Relaxed structures from a DFT study of these cases:
- an O vacancy with added 2 H near the interface of amorphous Al2O3 on amorphous InGaZnO4
- an O vacancy near the interface of amorphous Al2O3 on amorphous InGaZnO4

They can include metastable forms and reference structures, such as a clean host or a free molecule. Learned potentials proposed many of the starting structures, and made any amorphous part.

A periodic cell (Al52Ga20H2In20O157Zn20, charge +4), relaxed in r2SCAN:
271
Lattice="11 0 0 0 11 0 0 0 25.6374" pbc="T T T"
Ga 8.3 3.638 0.261
O 7.526 9.421 0.268
O 0.278 9.876 0.267
In 2.576 3.876 0.442
Zn 6.92 0.211 0.625
Zn 3.556 0.379 0.604
O 5.686 7.125 0.693
Ga 5.705 5.219 1.022
In 10.914 6.07 1.011
In 9.396 9.05 0.992
O 8.984 5.186 1.092
In 3.538 7.375 1.074
O 1.365 7.632 1.118
O 5.875 3.145 1.159
O 3.851 5.254 1.367
O 9.125 2.523 1.529
Zn 10.994 2.854 1.633
O 3.302 9.735 1.615
O 3.36 2.055 1.736
O 0.503 0.941 1.8
Zn 1.436 9.521 1.853
O 0.956 4.445 2.122
O 5.772 0.137 2.398
O 9.646 7.433 2.428
Ga 5.484 1.983 2.461
O 8.838 10.495 2.511
O 6.425 5.448 2.819
Zn 8.49 5.703 2.909
Ga 10.418 0.231 3.107
O 4.295 7.587 3.093
Zn 8.785 2.795 3.363
In 4.275 9.724 3.426
Ga 2.8 2.011 3.456
O 0.443 9.656 3.532
O 7.082 2.008 3.632
O 1.166 6.738 3.759
Ga 10.718 7.87 3.828
Zn 4.959 4.657 3.9
Ga 1.38 4.901 3.874
O 4.566 2.639 4.043
In 6.118 7.195 4.125
In 7.339 10.822 4.07
O 3.024 0.342 4.288
O 1.587 3.006 4.323
O 9.381 4.372 4.293
O 10.043 1.425 4.468
Zn 2.993 7.056 4.476
O 3.205 5.113 4.572
O 5.955 9.272 4.622
O 8.04 6.875 4.845
H 3.491 0.446 5.135
Ga 6.143 2.494 5.197
O 3.083 8.823 5.208
Zn 10.839 3.107 5.39
O 6.317 4.263 5.42
Zn 1.301 9.456 5.363
O 8.701 10.11 5.526
O 10.659 8.134 5.637
O 6.495 0.895 5.875
O 0.775 4.902 5.867
In 8.306 5.033 5.957
O 5.16 6.69 5.997
In 2.624 3.962 6.289
In 9.803 0.571 6.491
In 8.619 8.255 6.474
In 4.669 8.585 6.645
Zn 0.229 6.546 6.723
O 0.753 10.62 6.832
O 1.561 2.347 7.005
O 9.755 2.664 7.013
O 4.18 10.622 7.205
Zn 2.431 0.703 7.34
O 9.331 6.395 7.344
Zn 5.631 5.287 7.362
O 4.244 3.846 7.518
O 6.833 8.807 7.576
O 1.462 7.687 7.676
In 6.438 10.96 7.698
O 7.452 4.473 7.804
O 8.462 0.489 8.155
Ga 0.719 9.3 8.176
In 8.071 2.612 8.572
In 0.249 2.997 8.629
O 6.047 1.873 8.732
O 4.249 8.365 8.745
O 9.992 9.121 8.787
Ga 4.324 2.624 8.873
Zn 8.614 5.539 9.037
Ga 3.922 10.193 9.115
O 3.34 1.093 9.167
O 5.747 6.078 9.229
Zn 2.414 7.527 9.312
O 2.031 9.816 9.406
O 0.065 1.071 9.465
O 1.872 3.747 9.62
O 9.498 3.826 9.629
In 6.298 8.113 9.582
O 5.757 10.322 9.73
In 9.441 10.977 10.05
O 8.265 7.095 10.22
Zn 1.735 0.541 10.287
Ga 9.948 7.955 10.293
O 4.723 3.568 10.457
O 0.53 7.096 10.495
Zn 6.291 1.056 10.612
O 8.152 1.555 10.598
Ga 4.711 5.426 10.588
O 3.315 6.708 10.746
H 4.632 3.03 11.269
Ga 1.78 3.388 11.409
O 9.74 9.437 11.43
In 9.288 2.944 11.729
O 2.055 1.604 11.786
O 3.41 9.5 11.936
O 5.951 8.623 11.98
In 1.527 6.26 12.108
Zn 7.587 6.351 12.067
Ga 4.314 7.723 12.052
O 5.245 1.34 12.178
O 0.129 3.827 12.194
O 5.474 6.073 12.154
O 2.856 4.585 12.299
O 8.183 4.58 12.381
Zn 4.979 10.458 12.549
O 10.104 1.174 12.777
Ga 0.905 1.229 13.163
Ga 9.793 9.004 13.229
O 8.319 7.802 13.267
O 3.112 7.327 13.41
Ga 2.26 9.178 13.371
Zn 4.303 4.907 13.499
O 0.544 8.251 13.472
Ga 5.941 2.079 13.703
O 7.774 2.23 13.77
O 0.508 5.724 13.819
Ga 6.726 8.518 13.829
O 5.864 3.894 13.938
Al 7.771 4.103 14.042
O 1.509 10.754 13.989
Al 0.098 4.06 14.097
O 6.255 10.277 14.092
O 1.077 2.61 14.305
O 9.529 9.996 14.712
In 9.257 1.113 14.823
O 9.462 3.812 14.799
Al 0.568 7.08 14.887
O 7.474 5.628 15
O 3.167 9.245 15.064
O 5.682 7.651 15.186
O 4.117 5.742 15.325
O 5.3 1.499 15.365
Al 3.659 7.54 15.371
Al 2.022 10.446 15.729
Al 6.163 10.987 15.716
O 3.085 3.457 15.816
Al 5.839 5.718 15.793
O 2 6.833 15.813
O 10.152 7.308 15.831
Al 1.421 2.552 16.082
O 0.675 4.302 16.09
Al 2.447 5.083 16.122
Al 8.545 6.56 16.143
O 7.807 0.332 16.247
O 2.295 1.047 16.297
O 8.091 8.35 16.304
Al 9.793 9.065 16.278
O 10.557 1.9 16.418
Al 4.589 2.799 16.422
O 0.537 9.64 16.358
Al 9.826 3.593 16.654
O 5.755 4.137 16.734
O 5.488 9.793 16.799
Al 6.46 8.268 16.94
O 8.076 2.8 17.215
O 8.906 5.134 17.177
O 6.695 6.439 17.307
O 3.98 7.685 17.314
Al 7.28 4.301 17.612
O 2.742 10.182 17.65
Al 7.886 1.165 17.8
O 4.306 1.981 17.937
O 2.534 5.226 17.88
Al 4.194 9.332 17.892
Al 2.65 1.098 18.145
O 1.539 2.598 18.053
Al 1.011 9.599 18.068
Al 2.732 6.895 18.355
O 10.124 9.118 18.404
O 10.314 3.516 18.482
Al 1.152 4.317 18.645
O 1.367 7.976 18.583
O 6.471 0.541 18.655
O 9.328 0.821 18.743
Al 10.888 1.8 18.651
O 6.701 8.51 18.717
O 0.875 0.206 18.814
O 0.112 5.758 18.854
Al 7.189 6.797 19.141
Al 9.448 5.057 19.178
Al 10.685 7.439 19.239
O 7.445 4.765 19.307
O 8.933 6.859 19.271
Al 5.119 1.534 19.479
Al 9.469 10.297 19.619
O 4.537 9.361 19.659
Al 6.371 9.979 19.806
O 3.343 0.901 19.877
O 3.45 6.751 19.96
O 1.869 4.242 20.343
O 0.441 1.902 20.436
O 5.948 6.4 20.357
O 5.995 2.814 20.452
O 7.995 10.164 20.496
Al 0.97 0.186 20.703
Al 6.155 4.631 20.782
Al 4.837 7.768 20.757
O 2.079 9.76 20.848
O 5.571 0.366 20.894
O 9.757 4.725 20.904
Al 3.755 10.495 20.948
O 0.091 7.484 20.974
O 10.454 10.318 21.04
Al 2.943 5.471 21.062
Al 1.293 2.986 21.46
O 6.189 8.793 21.477
O 4.375 4.575 21.645
Al 6.607 1.667 21.802
Al 0.037 5.784 21.78
Al 1.666 8.158 21.753
O 3.603 8.206 22.029
O 1.796 6.265 22.149
Al 7.603 9.605 22.126
O 8.28 2.317 22.229
O 7.201 4.829 22.291
Al 8.899 4.166 22.364
O 0.98 0.457 22.523
O 2.678 2.444 22.501
O 0.377 3.923 22.605
Al 10.615 10.207 22.843
O 3.865 10.92 22.76
Al 4.14 3.347 22.898
O 7.022 0.091 23.021
O 9.064 9.055 22.981
O 5.61 2.374 23.121
O 9.776 5.903 23.077
Al 2.456 0.832 23.291
O 0.78 8.845 23.267
Al 4.139 7.875 23.646
Al 6.591 5.719 23.697
O 5.035 6.411 23.673
Al 9.264 7.43 23.727
Al 5.364 10.791 23.711
Al 8.694 1.645 23.834
O 10.013 0.489 24.206
O 9.331 3.47 24.213
O 7.583 7.124 24.216
Al 0.111 3.859 24.301
O 5.349 9.097 24.263
O 4.057 3.422 24.682
O 2.83 8.007 24.792
O 2.146 0.487 24.959
Al 5.721 2.606 24.991
Al 1.05 8.365 24.988
O 6.693 4.542 25.078
O 1.024 5.094 25.145
O 5.206 0.758 25.229
O 7.499 1.895 25.157
O 10.266 7.636 25.19
Al 6.524 8.159 25.205
O 0.661 2.544 25.371
Al 0.451 0.698 25.512

A periodic cell (Al52Ga20H2In20O157Zn20, charge +4), relaxed in r2SCAN:
271
Lattice="11 0 0 0 11 0 0 0 25.6374" pbc="T T T"
Ga 8.394 3.634 0.207
O 0.303 10.058 0.167
O 7.554 9.492 0.283
In 2.626 3.863 0.537
Zn 3.637 0.353 0.608
Zn 6.899 0.278 0.689
O 5.669 7.163 0.685
Ga 5.798 5.281 1.016
In 9.428 9.116 1.048
In 3.539 7.465 1.085
O 1.337 7.716 1.132
O 5.828 3.163 1.171
O 9.018 5.178 1.167
In 10.961 6.067 1.179
O 9.142 2.486 1.506
Zn 0.026 2.607 1.498
O 3.917 5.257 1.464
O 3.292 9.695 1.573
O 3.319 2.071 1.762
Zn 1.406 9.751 1.794
O 0.995 4.209 2.15
O 5.606 0.19 2.224
O 0.797 0.997 2.383
Ga 5.27 1.988 2.428
O 9.589 7.502 2.513
O 8.923 10.548 2.553
O 6.402 5.488 2.861
Zn 8.435 5.795 2.95
O 4.268 7.583 3.107
Ga 10.426 0.215 3.35
Ga 2.35 1.628 3.296
Zn 8.702 2.819 3.305
Zn 4.619 4.644 3.342
In 4.35 9.761 3.388
O 0.442 9.599 3.543
O 7.105 1.827 3.57
O 0.948 6.551 3.597
Ga 1.311 4.739 3.902
Ga 10.694 7.88 3.943
O 4.582 2.736 4.039
O 3.03 0.218 4.244
Zn 2.749 7.074 4.204
In 7.486 10.756 4.189
O 9.402 4.321 4.299
In 6.024 7.151 4.332
O 3.126 5.151 4.436
O 6.105 9.241 4.366
O 1.637 2.837 4.503
O 9.947 1.388 4.665
Ga 6.095 2.298 5.05
O 7.992 6.816 4.997
Zn 1.676 10.018 5.041
O 3.002 8.665 5.195
Zn 10.755 3.101 5.345
O 6.569 4.038 5.4
O 10.713 8.002 5.748
O 8.836 10.068 5.662
O 6.422 0.757 5.9
O 0.89 4.761 5.917
In 8.442 5.014 6.03
In 2.839 3.805 6.063
H 5.893 4.148 6.107
H 4.434 10.677 6.058
O 5.109 6.693 6.211
In 9.882 0.528 6.734
Zn 0.385 6.429 6.718
In 8.75 8.205 6.66
O 0.929 10.616 6.762
In 3.898 8.181 6.988
O 4.233 10.431 6.976
O 9.97 2.679 7.106
O 4.567 3.882 7.201
Zn 2.564 0.518 7.446
O 9.516 6.23 7.426
O 2.391 2.447 7.62
Zn 5.669 5.494 7.628
O 1.794 7.547 7.636
O 7.445 4.505 7.844
O 7.014 8.751 7.764
In 6.421 10.794 7.774
Ga 0.789 9.121 7.91
O 8.421 0.513 8.27
Ga 4.202 2.557 8.532
O 10.057 8.902 8.469
O 5.925 1.796 8.613
In 7.973 2.611 8.581
In 0.287 3.068 8.748
O 4.224 8.372 9.026
Zn 8.683 5.5 9.087
O 0.006 1.011 9.165
O 3.426 0.743 9.264
O 5.782 6.095 9.412
O 1.816 9.577 9.442
Zn 2.152 7.5 9.618
O 9.463 3.787 9.674
In 6.367 8.134 9.671
Ga 3.855 9.996 9.87
O 5.808 10.281 9.892
O 1.582 4.043 9.98
Zn 1.564 0.406 10.088
Ga 9.921 7.961 10.095
O 4.3 3.462 10.193
O 8.268 7.064 10.215
In 9.407 0.223 10.288
O 0.37 6.9 10.374
Zn 6.03 1.21 10.541
O 7.913 1.715 10.594
Ga 4.644 5.254 10.553
O 3.198 6.465 10.822
Ga 2.714 3.09 11.158
O 9.675 9.397 11.244
O 2.082 1.457 11.575
In 9.14 2.982 11.746
In 1.071 5.385 11.664
O 3.496 9.505 11.713
Zn 7.58 6.394 12.047
Ga 4.306 7.447 12.056
O 5.928 8.422 12.075
O 10.125 1.001 12.187
O 5.406 5.85 12.154
O 5.232 1.213 12.257
O 10.988 3.631 12.345
O 2.792 4.285 12.516
O 8.15 4.656 12.457
Zn 5.141 10.317 12.545
Ga 0.816 1.313 12.886
Ga 9.812 9.054 13.074
Ga 2.287 9.199 13.241
O 8.363 7.829 13.253
O 0.543 8.352 13.357
Zn 4.311 4.758 13.545
O 3.208 7.507 13.464
O 0.411 5.683 13.639
Ga 6.044 1.995 13.673
O 7.914 2.202 13.702
O 1.526 10.833 13.762
Ga 6.771 8.463 13.899
O 5.914 3.789 14.01
Al 10.983 4.036 14.146
Al 7.731 4.143 14.096
O 6.346 10.237 14.129
O 0.537 2.289 14.399
Al 0.596 7.076 14.621
O 9.53 10.093 14.561
In 9.373 1.19 14.902
O 9.357 3.865 14.936
O 7.424 5.691 15.024
O 3.112 9.353 15.04
O 4.107 5.774 15.287
Al 3.609 7.612 15.307
O 5.692 7.683 15.253
O 5.379 1.497 15.365
Al 1.916 10.546 15.531
O 10.194 7.362 15.631
O 3.052 3.445 15.691
O 1.954 6.841 15.67
Al 6.233 10.996 15.736
Al 5.795 5.816 15.847
O 0.69 4.298 15.931
Al 2.438 5.108 16.019
Al 8.637 6.581 16.034
Al 1.341 2.561 16.079
Al 9.806 9.101 16.083
O 7.88 0.388 16.276
O 2.218 1.07 16.258
Al 4.598 2.837 16.333
O 8.129 8.35 16.27
O 0.471 9.787 16.305
O 10.485 1.96 16.631
O 5.714 4.205 16.746
Al 9.715 3.64 16.758
O 5.523 9.818 16.814
Al 6.499 8.295 16.962
O 8.903 5.248 17.206
O 8.021 2.916 17.302
O 3.912 7.746 17.255
O 6.633 6.472 17.39
Al 7.226 4.453 17.648
O 2.725 10.269 17.696
Al 7.899 1.252 17.823
O 4.279 2.024 17.849
O 2.483 5.278 17.788
Al 4.16 9.386 17.834
O 1.534 2.659 18.041
Al 0.986 9.687 18.015
Al 2.639 1.134 18.101
Al 2.693 6.942 18.3
O 10.148 9.178 18.441
O 10.322 3.61 18.537
O 1.362 8.058 18.531
O 6.461 0.611 18.616
Al 10.875 1.862 18.653
Al 1.158 4.382 18.651
O 6.757 8.583 18.723
O 0.846 0.268 18.844
O 9.298 0.917 18.83
O 0.127 5.832 18.893
Al 7.218 6.878 19.18
Al 9.46 5.141 19.259
Al 10.705 7.528 19.253
Al 5.099 1.623 19.392
O 7.464 4.865 19.354
O 8.956 6.932 19.366
O 4.545 9.43 19.62
Al 9.477 10.352 19.612
O 3.373 0.984 19.834
Al 6.384 10.064 19.767
O 3.437 6.811 19.903
O 1.91 4.302 20.316
O 5.938 2.944 20.357
O 5.941 6.5 20.37
O 0.478 1.949 20.507
O 8.004 10.19 20.493
Al 0.963 0.249 20.733
Al 4.806 7.846 20.722
Al 6.139 4.743 20.783
O 5.613 0.48 20.857
O 2.108 9.889 20.947
Al 3.798 10.59 20.889
O 9.781 4.741 20.972
Al 2.952 5.553 21.042
O 0.142 7.56 20.979
O 10.467 10.381 21.045
Al 1.344 3.081 21.462
O 6.125 8.89 21.472
O 4.372 4.657 21.64
Al 6.529 1.851 21.688
Al 0.057 5.843 21.822
Al 1.694 8.198 21.78
O 3.597 8.2 22.029
Al 7.586 9.589 22.089
O 8.201 2.34 22.205
O 1.818 6.313 22.153
O 7.191 4.887 22.294
O 2.738 2.451 22.434
Al 8.87 4.184 22.414
O 0.508 4.016 22.649
O 3.958 10.926 22.694
O 0.949 0.465 22.79
Al 10.506 10.069 22.776
Al 4.133 3.443 22.908
O 9.022 8.958 22.896
O 7.085 0.072 23.075
O 5.606 2.468 23.088
O 9.819 5.983 23.098
Al 2.597 0.86 23.241
O 0.75 8.832 23.279
Al 8.385 1.335 23.682
Al 6.591 5.747 23.726
O 5.02 6.392 23.688
Al 4.14 7.861 23.65
Al 5.398 10.778 23.711
Al 9.253 7.433 23.802
O 9.81 0.335 23.983
O 9.319 3.646 24.17
Al 0.093 3.863 24.312
O 7.573 7.142 24.276
O 5.351 9.095 24.271
O 4.046 3.478 24.688
Al 0.488 0.634 24.759
O 2.811 7.995 24.779
O 2.299 0.575 24.913
Al 5.725 2.652 24.995
Al 1.034 8.393 25.017
O 7.498 1.925 25.125
O 6.718 4.564 25.097
O 5.221 0.805 25.156
O 0.48 2.369 25.226
O 1.017 4.998 25.288
O 10.254 7.704 25.256
Al 6.546 8.219 25.253

A periodic cell (Al52Ga20H2In20O157Zn20, charge +3, net moment 1 μB), relaxed in r2SCAN:
271
Lattice="11 0 0 0 11 0 0 0 25.6374" pbc="T T T"
Ga 8.391 3.64 0.206
O 0.306 10.06 0.155
O 7.556 9.497 0.267
In 2.624 3.862 0.543
Zn 3.649 0.359 0.618
Zn 6.901 0.282 0.693
O 5.66 7.162 0.661
Ga 5.793 5.28 1.013
O 9.018 5.187 1.144
In 3.533 7.468 1.087
O 1.333 7.721 1.121
In 9.426 9.114 1.052
O 5.821 3.166 1.159
In 10.966 6.067 1.191
O 9.13 2.491 1.502
Zn 0.016 2.607 1.504
O 3.913 5.263 1.457
O 3.283 9.691 1.562
O 3.309 2.081 1.757
Zn 1.4 9.759 1.797
O 0.991 4.206 2.144
O 5.566 0.198 2.18
O 0.791 0.993 2.377
Ga 5.275 1.998 2.433
O 9.585 7.5 2.505
O 8.911 10.556 2.54
O 6.401 5.492 2.845
Zn 8.438 5.776 2.945
O 4.269 7.586 3.102
Ga 10.417 0.213 3.349
Ga 2.344 1.633 3.295
Zn 8.694 2.793 3.315
Zn 4.623 4.656 3.353
In 4.34 9.764 3.382
O 0.431 9.598 3.539
O 7.069 1.826 3.557
O 0.943 6.551 3.57
Ga 1.297 4.739 3.901
Ga 10.685 7.875 3.943
O 4.568 2.739 4.038
O 3.018 0.216 4.237
Zn 2.746 7.074 4.202
In 7.494 10.765 4.207
O 9.394 4.327 4.272
In 6.032 7.162 4.332
O 6.104 9.256 4.349
O 3.115 5.152 4.428
O 1.623 2.835 4.503
O 9.904 1.403 4.639
O 8 6.825 4.991
Zn 1.664 10.014 5.047
Ga 6.081 2.309 5.06
O 2.998 8.666 5.189
Zn 10.74 3.102 5.342
O 6.564 4.06 5.365
O 10.723 7.998 5.746
O 8.853 10.064 5.654
O 6.448 0.778 5.912
O 0.876 4.767 5.904
In 8.448 5.018 6.021
In 2.827 3.811 6.066
H 5.89 4.19 6.069
H 4.44 10.663 6.051
O 5.11 6.692 6.204
In 9.877 0.53 6.738
Zn 0.386 6.43 6.73
In 8.756 8.204 6.662
O 0.93 10.623 6.773
In 3.894 8.176 6.987
O 4.243 10.431 6.973
O 9.959 2.679 7.103
O 4.564 3.883 7.195
Zn 2.575 0.528 7.432
O 9.517 6.234 7.429
O 2.381 2.456 7.632
Zn 5.671 5.492 7.622
O 1.794 7.547 7.645
O 7.441 4.505 7.831
O 7.012 8.758 7.756
In 6.417 10.799 7.783
Ga 0.794 9.128 7.922
O 8.42 0.506 8.286
Ga 4.199 2.563 8.53
O 10.06 8.902 8.478
O 5.92 1.8 8.619
In 7.977 2.61 8.571
In 0.29 3.08 8.742
O 4.226 8.368 9.031
Zn 8.675 5.503 9.078
O 10.993 1.034 9.208
O 3.422 0.74 9.263
O 5.789 6.092 9.411
O 1.817 9.573 9.463
Zn 2.15 7.494 9.622
O 9.459 3.796 9.675
In 6.37 8.136 9.658
Ga 3.846 9.991 9.871
O 5.799 10.282 9.918
O 1.583 4.048 9.997
Zn 1.565 0.415 10.079
Ga 9.922 7.962 10.101
O 4.303 3.46 10.201
O 8.267 7.066 10.223
In 9.396 0.225 10.312
O 0.372 6.904 10.395
Zn 6.021 1.226 10.541
Ga 4.648 5.256 10.548
O 7.907 1.724 10.605
O 3.199 6.462 10.831
Ga 2.716 3.09 11.164
O 9.683 9.395 11.262
O 2.083 1.455 11.584
In 9.138 2.998 11.734
In 1.075 5.383 11.668
O 3.503 9.488 11.725
Zn 7.576 6.394 12.039
Ga 4.305 7.453 12.055
O 5.935 8.417 12.098
O 5.406 5.851 12.155
O 10.099 1.003 12.254
O 5.227 1.214 12.264
O 10.981 3.634 12.352
O 2.787 4.273 12.536
O 8.144 4.658 12.47
Zn 5.174 10.313 12.515
Ga 0.816 1.314 12.888
Ga 9.816 9.04 13.084
Ga 2.296 9.196 13.244
O 8.37 7.813 13.273
O 0.552 8.35 13.373
Zn 4.313 4.768 13.537
O 3.216 7.5 13.476
Ga 6.031 2 13.679
O 7.898 2.209 13.723
O 0.428 5.679 13.654
O 1.528 10.83 13.766
Ga 6.773 8.456 13.899
O 5.905 3.793 14.029
Al 10.99 4.033 14.148
Al 7.73 4.134 14.103
O 6.357 10.233 14.131
O 0.566 2.3 14.402
Al 0.607 7.074 14.631
O 9.536 10.078 14.575
In 9.377 1.179 14.873
O 9.365 3.866 14.938
O 7.427 5.678 15.041
O 3.112 9.349 15.053
O 4.107 5.768 15.296
Al 3.614 7.608 15.312
O 5.698 7.676 15.263
O 5.376 1.49 15.373
Al 1.913 10.543 15.527
O 10.206 7.355 15.643
O 3.052 3.438 15.705
O 1.96 6.838 15.688
Al 6.24 10.992 15.732
O 0.69 4.295 15.95
Al 5.795 5.807 15.852
Al 2.442 5.103 16.026
Al 8.647 6.573 16.032
Al 1.346 2.555 16.082
Al 9.812 9.093 16.095
O 7.886 0.386 16.271
O 2.218 1.061 16.267
Al 4.6 2.832 16.338
O 8.137 8.337 16.284
O 0.478 9.781 16.314
O 10.486 1.952 16.624
Al 9.721 3.634 16.753
O 5.712 4.198 16.759
O 5.531 9.815 16.814
Al 6.502 8.286 16.962
O 8.908 5.245 17.212
O 8.025 2.914 17.301
O 3.919 7.744 17.261
O 6.629 6.464 17.4
Al 7.23 4.452 17.648
O 2.732 10.267 17.715
Al 7.904 1.249 17.816
O 2.491 5.273 17.796
Al 4.167 9.385 17.834
O 4.28 2.018 17.854
O 1.536 2.653 18.046
Al 0.995 9.684 18.021
Al 2.642 1.129 18.107
Al 2.696 6.94 18.298
O 10.151 9.174 18.442
O 10.324 3.604 18.536
O 1.363 8.053 18.533
O 6.467 0.608 18.614
Al 10.877 1.858 18.65
Al 1.157 4.378 18.647
O 6.759 8.579 18.723
O 0.844 0.265 18.849
O 9.3 0.915 18.828
O 0.127 5.83 18.884
Al 7.219 6.874 19.179
Al 9.461 5.137 19.255
Al 10.706 7.524 19.252
Al 5.104 1.617 19.393
O 7.468 4.86 19.356
O 8.957 6.929 19.367
O 4.551 9.428 19.62
Al 9.482 10.351 19.611
O 3.374 0.983 19.84
Al 6.387 10.06 19.766
O 3.439 6.811 19.903
O 1.903 4.303 20.315
O 5.942 2.939 20.353
O 5.943 6.496 20.369
O 0.477 1.949 20.507
O 8.008 10.188 20.489
Al 0.965 0.25 20.741
Al 4.811 7.843 20.723
Al 6.141 4.738 20.781
O 5.617 0.476 20.852
O 2.106 9.883 20.937
Al 3.796 10.583 20.887
O 9.787 4.738 20.968
Al 2.952 5.551 21.037
O 0.145 7.554 20.976
O 10.469 10.38 21.046
Al 1.342 3.081 21.462
O 6.133 8.888 21.467
O 4.371 4.651 21.627
Al 6.533 1.845 21.687
Al 0.059 5.839 21.824
Al 1.696 8.198 21.778
O 3.599 8.207 22.024
Al 7.59 9.592 22.087
O 8.204 2.342 22.195
O 1.822 6.313 22.151
O 7.193 4.887 22.289
O 2.739 2.454 22.43
Al 8.871 4.186 22.41
O 0.509 4.019 22.651
O 3.958 10.928 22.687
O 0.961 0.464 22.779
Al 10.508 10.07 22.777
Al 4.134 3.446 22.905
O 9.024 8.96 22.893
O 7.087 0.08 23.063
O 5.608 2.474 23.079
O 9.814 5.983 23.092
Al 2.603 0.866 23.243
O 0.752 8.832 23.272
Al 4.14 7.861 23.647
Al 8.393 1.348 23.68
Al 6.59 5.748 23.72
O 5.019 6.391 23.654
Al 5.399 10.78 23.705
Al 9.252 7.434 23.802
O 9.817 0.343 23.972
O 9.317 3.638 24.161
Al 0.092 3.862 24.316
O 7.569 7.146 24.265
O 5.354 9.096 24.258
O 4.043 3.483 24.68
Al 0.494 0.635 24.765
O 2.81 7.992 24.769
O 2.306 0.582 24.914
Al 5.722 2.654 24.99
Al 1.033 8.395 25.015
O 5.218 0.812 25.137
O 7.496 1.927 25.117
O 6.715 4.566 25.086
O 0.473 2.368 25.226
O 10.252 7.71 25.248
Al 6.546 8.225 25.247
O 1.016 5 25.284
